Relaxed structures from a DFT study of Bi on Si's site in SiO2 (P3221)

They can include metastable forms and reference structures, such as a clean host or a free molecule. Learned potentials proposed many of the starting structures, and made any amorphous part.

A periodic cell (BiO96Si47, charge +1), relaxed in HSE06:
144
Lattice="-12.4556 4.3147 0 -2.4911 -12.9442 0 7.4733 4.3147 10.9336" pbc="T T T"
Si -8.566 -6.387 0.023
Bi -13.606 -6.294 0.005
Si -11.156 -2.089 0.014
Si -1.209 -2.064 0.004
Si -8.673 2.251 0.011
O -2.247 -6.123 0.63
O -4.686 -10.445 0.666
O -7.137 -6.083 0.69
O -11.807 -5.915 0.655
O -9.751 -1.794 0.738
O -4.764 -1.828 0.701
O -12.235 2.529 0.696
O -7.244 2.508 0.701
O -12.232 -2.576 1.114
O -7.255 -2.532 1.098
O -2.272 -2.512 1.132
O -9.747 1.784 1.118
O -4.719 1.851 1.103
O -9.538 -6.909 1.223
O -4.691 -6.815 1.166
O -2.283 -11.314 1.438
Si -1.213 -6.602 1.778
Si -3.711 -2.293 1.83
Si -8.656 -2.247 1.833
Si -11.179 2.041 1.813
Si -6.154 2.067 1.808
Si -3.807 -10.888 1.935
Si -10.95 -6.596 1.906
Si -6.128 -6.57 1.854
O -1.708 -8.006 2.43
O -11.73 -7.902 2.415
O -6.631 -7.947 2.522
O -4.171 -3.666 2.539
O -9.128 -3.613 2.55
O 0.777 -3.635 2.508
O -6.608 0.696 2.517
O -1.857 0.713 2.586
O -1.079 -5.465 2.917
O -8.493 -1.088 2.942
O 1.407 -1.101 2.915
O -6.043 3.23 2.919
O -3.65 -9.69 2.985
O -6.039 -5.439 2.997
O -3.628 -1.157 2.978
O -10.881 -5.5 3.067
Si -7.58 -8.633 3.635
Si -2.623 -8.613 3.623
Si -0.14 -4.355 3.625
Si -7.549 0.016 3.64
Si -10.119 4.333 3.594
Si -9.988 -4.312 3.713
Si -5.107 -4.317 3.683
Si -2.72 -0.056 3.712
O -8.52 -7.522 4.33
O -3.483 -7.438 4.284
O -8.483 1.132 4.334
O 1.417 1.118 4.316
O -1.067 -3.261 4.36
O -10.967 -3.248 4.41
O -6.04 -3.195 4.365
O -3.648 1.02 4.46
O -1.69 -9.321 4.727
O 0.818 -5.046 4.722
O -4.165 3.591 4.747
O -9.135 3.662 4.672
O -9.018 -4.969 4.814
O -4.199 -4.986 4.84
O -6.619 -0.669 4.767
O -1.701 -0.737 4.752
Si -8.644 2.319 5.412
Si -8.629 -6.388 5.473
Si -3.666 -6.368 5.472
Si 1.308 -6.374 5.485
Si -1.174 -2.084 5.458
Si -6.159 -2.036 5.48
Si -3.715 2.244 5.509
Si 1.284 2.262 5.45
O 0.257 -1.788 6.134
O -7.226 2.662 6.1
O -7.202 -6.198 6.187
O -2.267 -6.087 6.212
O -4.735 -1.812 6.209
O -9.746 -1.746 6.224
O -2.282 2.485 6.198
O 2.708 2.516 6.154
O -4.721 -6.985 6.53
O 2.757 -2.452 6.548
O 0.227 -6.838 6.583
O -7.241 -2.464 6.601
O -2.217 -2.523 6.608
O -4.783 1.849 6.65
O 0.214 1.794 6.56
O -7.247 6.116 6.555
Si -6.13 -6.725 7.256
Si -1.183 -6.565 7.307
Si -3.644 -2.282 7.297
Si -8.667 -2.248 7.308
Si 1.328 -2.225 7.261
Si -1.194 2.039 7.305
Si -6.238 2.137 7.255
Si 3.786 2.061 7.266
O -6.843 0.757 7.843
O -1.673 -7.927 8.011
O 3.323 -7.938 7.997
O -4.092 -3.681 7.976
O 0.854 -3.601 7.958
O -1.658 0.665 8.021
O 3.314 0.702 7.989
O -4.173 4.888 7.98
O -5.922 -5.582 8.377
O -1.015 -5.407 8.418
O 1.442 -1.082 8.394
O -1.046 3.202 8.416
O 3.922 3.223 8.376
O 3.928 -5.454 8.498
O -3.537 -1.155 8.457
O -6.131 3.205 8.455
Si -5.037 -4.433 9.025
Si -7.753 0.163 9.016
Si 2.371 -8.638 9.098
Si -0.057 -4.302 9.09
Si -2.581 -0.036 9.143
Si 2.35 0.046 9.103
Si -5.13 4.276 9.13
Si -0.128 4.325 9.118
O -6.179 -3.344 9.535
O 3.756 -3.065 9.71
O 1.441 -7.529 9.806
O -0.989 -3.215 9.83
O -3.528 1.062 9.84
O 1.392 1.166 9.753
O -6.032 5.416 9.819
O -1.081 5.447 9.79
O 0.908 -4.988 10.188
O -4.2 3.576 10.242
O 5.788 3.614 10.223
O -4.192 -4.976 10.28
O -1.663 -0.731 10.276
O 3.248 -0.593 10.29
O -6.723 -0.255 10.25
O 0.792 3.664 10.267
Si 1.331 -6.361 10.906
Si 3.755 -1.98 10.925
Si 1.28 2.273 10.923

A periodic cell (BiO96Si47, net moment 1 μB), relaxed in HSE06:
144
Lattice="-12.4556 4.3147 0 -2.4911 -12.9442 0 7.4733 4.3147 10.9336" pbc="T T T"
Si -8.556 -6.392 0.023
Si -11.182 -2.099 0.007
Si -1.241 -2.056 0.026
Bi -13.727 -6.112 0.088
O -2.246 -6.105 0.629
O -11.768 -5.95 0.576
O -4.685 -10.442 0.701
O -7.114 -6.083 0.67
O -4.785 -1.83 0.731
O -12.253 2.504 0.686
O -7.252 2.5 0.692
O -9.794 -1.758 0.753
O -12.249 -2.613 1.107
O -7.29 -2.503 1.088
O -9.754 1.795 1.112
O -4.727 1.869 1.093
O -9.498 -6.92 1.235
O -4.678 -6.809 1.175
O -2.291 -2.477 1.181
O -2.369 -11.5 1.544
Si -10.962 -6.577 1.825
Si -6.126 -6.579 1.844
Si -1.223 -6.609 1.773
Si -8.687 -2.215 1.834
Si -11.186 2.053 1.802
Si -6.161 2.076 1.797
Si -3.742 -2.309 1.864
Si -3.829 -10.952 1.982
O -1.767 -7.996 2.423
O -11.726 -7.884 2.382
O -6.634 -7.959 2.499
O -4.189 -3.711 2.523
O 0.789 -3.629 2.51
O -6.598 0.7 2.512
O -9.136 -3.584 2.551
O -2.064 0.732 2.628
O -1.061 -5.474 2.911
O -8.511 -1.051 2.938
O 1.378 -1.081 2.893
O -6.057 3.237 2.911
O -3.672 -9.721 3.017
O -10.878 -5.502 3.027
O -6.059 -5.462 3.007
O -3.708 -1.222 3.059
Si -10.145 4.376 3.533
Si -7.571 -8.644 3.623
Si -2.661 -8.623 3.629
Si -0.125 -4.362 3.618
Si -7.544 0.034 3.639
Si -9.998 -4.326 3.689
Si -5.123 -4.34 3.685
Si -2.812 -0.095 3.774
O -3.523 -7.46 4.318
O -8.447 1.168 4.343
O 1.401 1.151 4.288
O -8.476 -7.533 4.356
O -10.974 -3.269 4.406
O -1.061 -3.28 4.356
O -6.043 -3.203 4.355
O -3.739 0.928 4.592
O -9.177 3.7 4.618
O -1.688 -9.291 4.728
O 0.835 -5.058 4.71
O -6.619 -0.68 4.749
O -4.133 3.549 4.695
O -9.014 -4.979 4.784
O -4.214 -5.002 4.844
O -1.721 -0.762 4.751
Si 1.281 2.28 5.43
Si -8.641 2.394 5.373
Si -8.619 -6.379 5.474
Si -3.693 -6.377 5.499
Si 1.313 -6.391 5.476
Si -1.188 -2.107 5.458
Si -6.157 -2.042 5.472
Si -3.742 2.233 5.537
O -7.224 2.859 6.001
O 0.24 -1.797 6.133
O 2.702 2.524 6.145
O -7.211 -6.162 6.213
O -2.283 -6.092 6.219
O -9.748 -1.766 6.223
O -4.734 -1.816 6.198
O -2.3 2.465 6.213
O 2.767 -2.38 6.518
O 0.211 1.808 6.54
O -7.252 6.134 6.548
O -4.747 -6.964 6.574
O 0.215 -6.846 6.562
O -2.233 -2.57 6.59
O -7.245 -2.47 6.582
O -4.829 1.952 6.686
Si 1.339 -2.203 7.243
Si -6.319 2.256 7.19
Si -6.153 -6.674 7.311
Si -1.182 -6.555 7.302
Si -3.653 -2.299 7.298
Si -8.655 -2.234 7.316
Si -1.189 2.037 7.303
Si 3.783 2.084 7.259
O -7.084 0.904 7.602
O -1.669 -7.908 8.023
O 3.336 -7.922 8.014
O -4.115 -3.684 7.974
O 0.898 -3.585 7.953
O -1.616 0.665 8.033
O 3.313 0.732 7.999
O -4.222 4.934 8.017
O -5.954 -5.536 8.421
O -0.978 -5.388 8.396
O -3.491 -1.142 8.413
O 1.436 -1.055 8.373
O -1.036 3.211 8.402
O -6.215 3.255 8.449
O 3.917 3.258 8.358
O 3.937 -5.417 8.472
Si -7.703 0.22 8.914
Si 2.37 -8.617 9.102
Si -5.087 -4.352 9.08
Si -0.024 -4.287 9.08
Si -2.561 -0.043 9.14
Si 2.353 0.051 9.102
Si -5.188 4.291 9.143
Si -0.128 4.333 9.118
O -6.121 -3.254 9.624
O 3.773 -3.112 9.739
O 1.441 -7.508 9.808
O -0.964 -3.206 9.813
O -6.41 -0.112 9.825
O -3.487 1.079 9.827
O 1.398 1.159 9.775
O -1.092 5.43 9.802
O -6.1 5.408 9.855
O 0.93 -4.973 10.187
O -4.266 3.554 10.238
O 5.752 3.611 10.236
O -4.174 -4.979 10.259
O -1.644 -0.732 10.276
O 3.252 -0.616 10.269
O 0.805 3.665 10.254
Si 1.35 -6.343 10.918
Si 3.763 -2.001 10.915
Si 1.27 2.278 10.93
Si -1.212 6.579 10.932

A periodic cell (BiO96Si47, charge -1), relaxed in HSE06:
144
Lattice="-12.4556 4.3147 0 -2.4911 -12.9442 0 7.4733 4.3147 10.9336" pbc="T T T"
Si -6.216 -2.031 0.024
Si -6.135 -10.753 0.053
Si -8.508 -6.464 0.124
O -2.23 -6.205 0.446
O -11.575 -6.867 0.51
O -6.995 -6.137 0.595
O -9.741 -1.784 0.734
O -4.781 -1.801 0.71
O -12.206 2.583 0.727
O -7.296 2.569 0.668
O -4.777 -10.588 0.863
O -2.257 -2.434 1.045
O -4.603 -6.879 1.123
O -12.245 -2.527 1.059
O -7.263 -2.536 1.143
O -9.738 1.731 1.085
O -4.827 1.746 1.053
O -2.123 -11.086 1.385
O -9.225 -6.897 1.504
Si -1.25 -6.55 1.685
Si -6.033 -6.592 1.813
Si -3.661 -2.213 1.794
Si -11.125 2.091 1.815
Si -6.22 2.086 1.771
Si -3.6 -10.886 1.931
Si -10.815 -6.862 1.871
Si -8.684 -2.265 1.855
O -1.727 -7.881 2.465
O -9.202 -3.617 2.549
O -4.084 -3.579 2.535
O 0.801 -3.573 2.524
O -6.749 0.753 2.503
O -6.547 -7.922 2.567
O -1.167 -5.31 2.718
O -1.563 0.709 2.713
O -11.269 -8.095 2.816
O -11.037 -5.511 2.769
O -5.926 -5.405 2.905
O 1.552 -1.074 2.915
O -3.524 -1.049 2.896
O -5.981 3.235 2.873
O -3.637 -9.648 2.996
O -8.529 -1.113 2.968
Si -0.188 -4.323 3.545
Si -7.534 -8.641 3.626
Si -2.62 -8.585 3.627
Si -10.185 -4.409 3.559
Si -5.032 -4.28 3.635
Si -7.6 0.014 3.647
Si -2.595 -0.004 3.7
Si -9.98 4.29 3.716
O -11.263 -3.398 4.213
O -8.489 -7.563 4.34
O -5.995 -3.189 4.328
O -1.076 -3.246 4.343
O 1.521 1.13 4.311
O -3.48 -7.452 4.378
O -8.564 1.062 4.4
O -3.58 1.052 4.41
O 0.689 -5.164 4.598
O -1.652 -9.305 4.706
O -9.263 -5.075 4.708
O -6.578 -0.656 4.702
O -4.108 -4.946 4.776
O -1.737 -0.756 4.838
O -4.175 3.567 4.778
O -9.262 3.556 4.956
Si 1.181 -6.523 5.301
Si -8.704 -6.403 5.428
Si -6.142 -2.024 5.442
Si 1.301 2.271 5.424
Si -3.67 -6.317 5.5
Si -1.205 -2.12 5.493
Si -3.729 2.207 5.521
Si -8.723 2.177 5.556
O -9.771 -2.047 5.824
O -7.303 -6.077 6.148
O -4.737 -1.8 6.201
O 0.214 -1.836 6.198
O 2.686 2.543 6.2
O -2.281 -6.07 6.276
O -7.3 2.434 6.251
O -2.328 2.439 6.281
O 0.203 -6.873 6.535
O -4.802 -6.795 6.538
O -7.274 -2.433 6.507
O 0.193 1.783 6.499
O -7.282 6.04 6.528
O -2.254 -2.619 6.603
O 2.662 -2.627 6.646
O -4.813 1.742 6.623
Si -8.757 -2.148 7.073
Si -1.176 -6.602 7.322
Si -6.221 -6.536 7.258
Si -3.673 -2.324 7.306
Si 1.269 -2.253 7.348
Si -1.178 1.995 7.319
Si 3.794 2.085 7.276
Si -6.219 2.01 7.365
O 3.589 -5.031 7.794
O -4.185 5.017 7.941
O -1.659 -7.985 7.994
O 3.308 -7.714 8.004
O -4.153 -3.699 7.966
O 0.746 -3.568 8.098
O -1.57 0.622 8.083
O 3.311 0.774 8.074
O -6.697 0.693 8.161
O 4.026 3.299 8.303
O -6.116 -5.391 8.366
O -3.479 -1.165 8.423
O 1.434 -1.029 8.388
O -6.059 3.234 8.403
O -1.015 3.159 8.425
O -0.966 -5.507 8.483
Si 4.402 -4.183 8.912
Si 2.449 -8.558 9.064
Si -5.193 -4.261 9.09
Si 2.325 0.08 9.143
Si -5.069 4.302 9.081
Si -0.122 4.305 9.12
Si -0.08 -4.377 9.212
Si -2.514 -0.113 9.174
O 3.606 -2.858 9.451
O -6.124 -3.091 9.611
O 1.339 1.188 9.777
O -1.073 5.425 9.765
O 1.456 -7.581 9.859
O -3.466 0.984 9.885
O -5.954 5.391 9.863
O -1.055 -3.364 9.994
O 4.651 -5.099 10.148
O -4.092 3.544 10.12
O 5.908 3.628 10.103
O -4.308 -5.055 10.189
O 0.944 -5.047 10.262
O -1.63 -0.839 10.314
O 0.774 3.672 10.303
O 3.192 -0.529 10.367
Si 3.73 -1.991 10.809
Bi -5.913 -1.476 10.91
Si -3.65 2.217 10.91
Si 6.338 2.301 10.898
Si -1.242 6.58 10.887

A periodic cell (BiO96Si47, charge +1), relaxed in DD-r2SCAN (41.7% exact exchange):
144
Lattice="-12.2604 4.2471 0 -2.4521 -12.7414 0 7.3562 4.2471 10.7833" pbc="T T T"
Si -8.426 -6.266 0.023
Bi -13.374 -6.16 0.009
Si -10.98 -2.043 0.017
Si -1.175 -2.009 0.002
Si -8.527 2.244 0.01
O -4.572 -10.281 0.638
O -6.989 -5.989 0.65
O -2.181 -6.017 0.599
O -11.599 -5.811 0.653
O -9.56 -1.777 0.693
O -4.642 -1.786 0.654
O -11.995 2.487 0.651
O -7.088 2.487 0.652
O -12.011 -2.543 1.136
O -7.092 -2.485 1.121
O -2.192 -2.472 1.149
O -9.546 1.758 1.142
O -4.606 1.821 1.125
O -9.356 -6.8 1.232
O -4.582 -6.717 1.177
O -2.206 -11.111 1.434
Si -6.025 -6.49 1.828
Si -1.193 -6.517 1.761
Si -3.64 -2.274 1.803
Si -8.509 -2.237 1.809
Si -10.989 1.989 1.792
Si -6.052 2.019 1.782
Si -3.732 -10.747 1.912
Si -10.768 -6.507 1.893
O -1.716 -7.917 2.371
O -11.562 -7.806 2.358
O 0.747 -3.615 2.446
O -6.54 0.649 2.439
O -6.551 -7.861 2.455
O -8.995 -3.604 2.482
O -4.128 -3.646 2.464
O -1.827 0.643 2.509
O -1.089 -5.414 2.917
O -8.393 -1.11 2.941
O 1.361 -1.114 2.91
O -5.977 3.142 2.919
O -3.62 -9.587 2.992
O -5.967 -5.39 2.987
O -3.595 -1.176 2.972
O -10.729 -5.446 3.07
Si -9.987 4.272 3.548
Si -7.495 -8.491 3.588
Si -2.617 -8.48 3.582
Si -5.05 -4.25 3.629
Si -0.169 -4.28 3.581
Si -7.462 0.017 3.587
Si -9.853 -4.239 3.668
Si -2.703 -0.05 3.658
O -8.423 -7.355 4.228
O -3.47 -7.294 4.201
O 1.365 1.143 4.23
O -8.381 1.151 4.241
O -1.085 -3.159 4.26
O -10.816 -3.143 4.304
O -5.966 -3.11 4.271
O -3.614 1.068 4.335
O -9.016 3.649 4.647
O -1.685 -9.129 4.706
O 0.769 -4.917 4.71
O -1.714 -0.677 4.743
O -6.533 -0.617 4.728
O -4.133 3.593 4.731
O -4.145 -4.871 4.799
O -8.9 -4.843 4.796
Si -8.499 2.307 5.339
Si -8.482 -6.264 5.4
Si -3.592 -6.243 5.399
Si 1.302 -6.245 5.413
Si -6.047 -1.98 5.4
Si -1.151 -2.025 5.388
Si -3.649 2.238 5.428
Si 1.274 2.252 5.384
O 0.293 -1.755 6.014
O 2.71 2.481 6.041
O -7.068 2.621 5.981
O -7.038 -6.111 6.055
O -2.17 -5.989 6.076
O -4.611 -1.776 6.084
O -9.543 -1.708 6.102
O -2.206 2.451 6.074
O -4.589 -6.851 6.497
O 0.28 -6.739 6.538
O -7.078 -2.424 6.545
O 2.756 -2.41 6.497
O 0.252 1.767 6.514
O -7.086 6.017 6.508
O -2.137 -2.491 6.561
O -4.666 1.806 6.584
Si -6.022 -6.636 7.162
Si -1.148 -6.486 7.204
Si -3.578 -2.276 7.197
Si -8.513 -2.228 7.208
Si 1.314 -2.207 7.162
Si -1.172 1.987 7.206
Si 3.741 2.008 7.172
Si -6.126 2.081 7.151
O -6.755 0.711 7.701
O -4.061 -3.675 7.818
O 0.818 -3.582 7.815
O 3.24 0.65 7.847
O -4.122 4.773 7.841
O -1.677 -7.844 7.857
O 3.253 -7.846 7.853
O -1.669 0.616 7.874
O -5.888 -5.52 8.304
O -1.022 -5.363 8.339
O 1.385 -1.097 8.314
O -1.066 3.116 8.339
O 3.841 3.135 8.304
O 3.848 -5.395 8.411
O -3.514 -1.189 8.385
O -6.054 3.118 8.364
Si -4.998 -4.362 8.9
Si -7.652 0.164 8.888
Si 2.313 -8.498 8.976
Si -0.083 -4.235 8.967
Si -2.574 -0.042 9.018
Si 2.285 0.045 8.98
Si -5.073 4.209 9.003
Si -0.157 4.259 8.99
O -6.082 -3.233 9.387
O 1.399 -7.37 9.64
O 3.678 -2.984 9.552
O 1.348 1.185 9.591
O -5.962 5.368 9.646
O -1.088 5.401 9.624
O -1.006 -3.13 9.661
O -3.513 1.069 9.675
O 0.874 -4.866 10.087
O -6.628 -0.223 10.117
O -4.16 3.554 10.139
O 5.686 3.603 10.118
O -4.158 -4.861 10.163
O -1.655 -0.68 10.166
O 3.175 -0.55 10.179
O 0.759 3.647 10.153
Si 1.324 -6.237 10.762
Si 3.704 -1.93 10.777
Si 1.275 2.265 10.772

A periodic cell (BiO96Si47, net moment 1 μB), relaxed in DD-r2SCAN (41.7% exact exchange):
144
Lattice="-12.2604 4.2471 0 -2.4521 -12.7414 0 7.3562 4.2471 10.7833" pbc="T T T"
Si -8.422 -6.264 0.015
Si -10.997 -2.039 0
Si -1.201 -1.998 0.025
Bi -13.546 -5.947 0.088
O -6.978 -5.979 0.634
O -2.176 -5.995 0.603
O -11.613 -5.858 0.562
O -12.006 2.453 0.637
O -7.087 2.488 0.635
O -4.559 -10.297 0.679
O -4.656 -1.782 0.682
O -9.597 -1.725 0.705
O -12.021 -2.571 1.116
O -7.122 -2.45 1.114
O -9.542 1.775 1.142
O -4.607 1.837 1.115
O -9.345 -6.799 1.219
O -4.574 -6.716 1.162
O -2.205 -2.436 1.197
O -2.271 -11.351 1.529
Si -10.807 -6.485 1.792
Si -6.021 -6.498 1.805
Si -1.192 -6.516 1.755
Si -3.664 -2.287 1.832
Si -8.537 -2.198 1.808
Si -10.989 2.001 1.782
Si -6.054 2.03 1.766
Si -3.733 -10.834 1.956
O -11.556 -7.794 2.326
O -6.553 -7.874 2.415
O -1.763 -7.897 2.364
O -4.139 -3.689 2.44
O 0.772 -3.611 2.449
O -6.533 0.655 2.424
O -9.007 -3.572 2.47
O -2.001 0.636 2.552
O -1.058 -5.42 2.913
O -8.41 -1.071 2.94
O 1.332 -1.095 2.89
O -5.982 3.147 2.909
O -3.605 -9.632 3.011
O -10.745 -5.435 3.003
O -5.972 -5.42 2.987
O -3.67 -1.241 3.049
Si -10.015 4.316 3.485
Si -7.48 -8.496 3.566
Si -2.639 -8.492 3.585
Si -9.874 -4.25 3.627
Si -5.053 -4.277 3.621
Si -0.143 -4.282 3.577
Si -7.45 0.036 3.584
Si -2.791 -0.094 3.721
O -8.374 -7.358 4.241
O -3.507 -7.329 4.238
O -1.071 -3.17 4.249
O 1.352 1.179 4.202
O -10.824 -3.153 4.289
O -5.961 -3.127 4.252
O -8.33 1.189 4.255
O -3.701 0.993 4.444
O -9.058 3.692 4.593
O -1.664 -9.093 4.701
O 0.793 -4.92 4.707
O -6.515 -0.632 4.695
O -4.085 3.572 4.673
O -8.915 -4.854 4.754
O -4.144 -4.889 4.789
O -1.746 -0.706 4.762
Si -8.488 2.391 5.3
Si -3.612 -6.255 5.423
Si 1.315 -6.259 5.403
Si -8.469 -6.25 5.391
Si -1.164 -2.053 5.392
Si -6.031 -1.991 5.38
Si -3.662 2.24 5.444
Si 1.287 2.277 5.362
O -7.059 2.839 5.881
O 0.277 -1.764 6.017
O 2.724 2.497 6.022
O -7.042 -6.055 6.071
O -2.18 -5.997 6.08
O -4.596 -1.784 6.057
O -9.534 -1.732 6.097
O -2.209 2.433 6.075
O -4.615 -6.817 6.54
O 0.278 -6.748 6.516
O -2.147 -2.559 6.545
O -7.068 -2.431 6.516
O 2.771 -2.326 6.465
O 0.269 1.798 6.498
O -7.077 6.035 6.501
O -4.703 1.922 6.61
Si 1.332 -2.182 7.146
Si -6.195 2.215 7.071
Si -6.045 -6.563 7.212
Si -1.137 -6.474 7.199
Si -3.582 -2.288 7.195
Si -8.485 -2.212 7.21
Si -1.153 1.995 7.199
Si 3.751 2.035 7.161
O -6.979 0.873 7.426
O -4.093 -3.657 7.832
O 0.878 -3.564 7.816
O -1.665 -7.821 7.87
O -8.979 -3.576 7.874
O -1.609 0.623 7.877
O 3.243 0.687 7.85
O -4.173 4.84 7.871
O -5.923 -5.451 8.345
O -0.972 -5.342 8.317
O -3.457 -1.156 8.321
O 1.386 -1.066 8.293
O -1.055 3.135 8.321
O -6.128 3.173 8.348
O 3.85 3.173 8.283
O 3.888 -5.349 8.372
Si -7.57 0.232 8.755
Si 2.325 -8.473 8.979
Si -5.054 -4.261 8.965
Si -0.036 -4.219 8.96
Si -2.545 -0.035 9.004
Si 2.295 0.056 8.975
Si -5.128 4.235 9.01
Si -0.153 4.273 8.99
O -6.04 -3.132 9.487
O 1.409 -7.344 9.639
O -0.969 -3.118 9.642
O 3.729 -3.03 9.57
O -6.262 -0.062 9.637
O -3.453 1.107 9.647
O 1.361 1.183 9.613
O -1.095 5.394 9.634
O -6.033 5.368 9.677
O -4.146 -4.856 10.148
O 0.909 -4.849 10.091
O 3.191 -0.572 10.149
O -4.219 3.546 10.13
O 5.658 3.607 10.137
O 0.772 3.652 10.141
O -1.633 -0.673 10.155
Si 1.352 -6.221 10.777
Si 3.723 -1.949 10.758
Si 1.269 2.276 10.78
Si -1.179 6.512 10.78

A periodic cell (BiO96Si47, charge -1), relaxed in DD-r2SCAN (41.7% exact exchange):
144
Lattice="-12.2604 4.2471 0 -2.4521 -12.7414 0 7.3562 4.2471 10.7833" pbc="T T T"
Si -6.09 -1.975 0.031
Si -6.025 -10.561 0.062
Si -8.374 -6.346 0.119
O -11.359 -6.711 0.448
O -2.16 -6.124 0.412
O -6.864 -6.053 0.576
O -7.139 2.539 0.626
O -9.53 -1.75 0.69
O -4.647 -1.757 0.673
O -11.955 2.52 0.667
O -4.663 -10.441 0.842
O -4.5 -6.781 1.134
O -12.007 -2.461 1.085
O -2.163 -2.418 1.073
O -9.53 1.694 1.126
O -4.714 1.702 1.075
O -7.092 -2.501 1.164
O -2.029 -10.89 1.366
O -9.067 -6.821 1.485
Si -1.221 -6.469 1.666
Si -6.116 2.026 1.748
Si -10.649 -6.79 1.821
Si -5.933 -6.521 1.797
Si -8.526 -2.259 1.829
Si -3.577 -2.207 1.775
Si -10.942 2.016 1.795
Si -3.504 -10.751 1.902
O -1.707 -7.806 2.401
O 0.759 -3.582 2.443
O -6.675 0.692 2.424
O -6.459 -7.85 2.514
O -9.078 -3.613 2.463
O -4.041 -3.571 2.461
O -1.504 0.628 2.636
O -1.199 -5.269 2.727
O -8.697 4.695 2.682
O -10.883 -5.492 2.768
O -5.856 -5.365 2.906
O -3.464 -1.084 2.904
O 1.473 -1.123 2.933
O -5.915 3.134 2.881
O -3.571 -9.559 3
O -8.413 -1.149 2.97
Si -10.05 -4.355 3.501
Si -0.221 -4.262 3.501
Si -7.445 -8.515 3.59
Si -2.584 -8.461 3.584
Si -4.972 -4.221 3.586
Si -7.507 0.006 3.597
Si -2.546 -0.008 3.65
Si -9.858 4.207 3.654
O -11.116 -3.323 4.108
O -5.915 -3.107 4.239
O -1.082 -3.146 4.248
O 1.483 1.138 4.218
O -8.392 -7.418 4.254
O -3.442 -7.313 4.289
O -8.457 1.076 4.308
O -3.515 1.089 4.289
O 0.645 -5.057 4.582
O -1.62 -9.121 4.684
O -9.139 -4.963 4.674
O -4.051 -4.837 4.741
O -6.486 -0.606 4.672
O -1.72 -0.696 4.835
O -4.138 3.546 4.767
O -9.11 3.545 4.902
Si 1.175 -6.419 5.219
Si -8.542 -6.278 5.356
Si -3.581 -6.201 5.427
Si -1.166 -2.065 5.428
Si -6.026 -1.973 5.37
Si -3.646 2.184 5.444
Si 1.316 2.25 5.353
Si -8.557 2.172 5.472
O -9.572 -2.035 5.68
O -7.113 -5.975 6.002
O -2.171 -5.978 6.143
O -4.612 -1.779 6.091
O 0.269 -1.817 6.078
O -7.116 2.395 6.109
O 2.722 2.49 6.071
O -2.233 2.397 6.158
O 0.267 -6.794 6.483
O -4.656 -6.677 6.506
O -7.12 -2.392 6.451
O 0.259 1.756 6.456
O -7.085 5.964 6.507
O -2.165 -2.583 6.558
O 2.689 -2.56 6.598
O -4.679 1.676 6.561
Si -8.616 -2.155 6.958
Si -1.125 -6.528 7.223
Si -6.098 -6.438 7.155
Si -3.595 -2.309 7.218
Si -1.131 1.941 7.223
Si 3.764 2.022 7.19
Si 1.275 -2.237 7.253
Si -6.096 1.942 7.255
O 3.469 -5.007 7.708
O 3.236 -7.672 7.833
O -4.097 -3.678 7.845
O -4.131 4.915 7.792
O -1.651 -7.898 7.855
O -1.547 0.57 7.944
O 3.252 0.699 7.921
O 0.742 -3.562 7.95
O -6.631 0.639 8.008
O -6.057 -5.319 8.279
O -3.441 -1.174 8.347
O 1.375 -1.046 8.318
O -5.96 3.136 8.311
O 3.923 3.191 8.263
O -0.951 -5.464 8.401
O -1.017 3.072 8.351
Si 4.288 -4.136 8.78
Si 2.383 -8.428 8.945
Si -5.008 4.243 8.946
Si -5.139 -4.186 8.977
Si 2.275 0.07 9.021
Si -0.138 4.236 9.001
Si -0.09 -4.306 9.087
Si -2.489 -0.103 9.056
O 3.524 -2.807 9.313
O -6.03 -2.985 9.458
O 1.325 1.208 9.62
O -1.077 5.368 9.607
O 1.417 -7.394 9.671
O -3.426 1.023 9.71
O -5.898 5.352 9.665
O -1.06 -3.259 9.801
O 4.551 -5.018 10.024
O -4.042 3.553 10.022
O 5.787 3.621 10.025
O -4.285 -4.955 10.098
O 0.906 -4.915 10.183
O -1.615 -0.773 10.221
O 3.138 -0.507 10.247
O 0.753 3.651 10.196
Si 3.681 -1.959 10.664
Bi -5.801 -1.388 10.739
Si 6.254 2.281 10.745
Si -1.214 6.49 10.747
Si -3.574 2.222 10.763
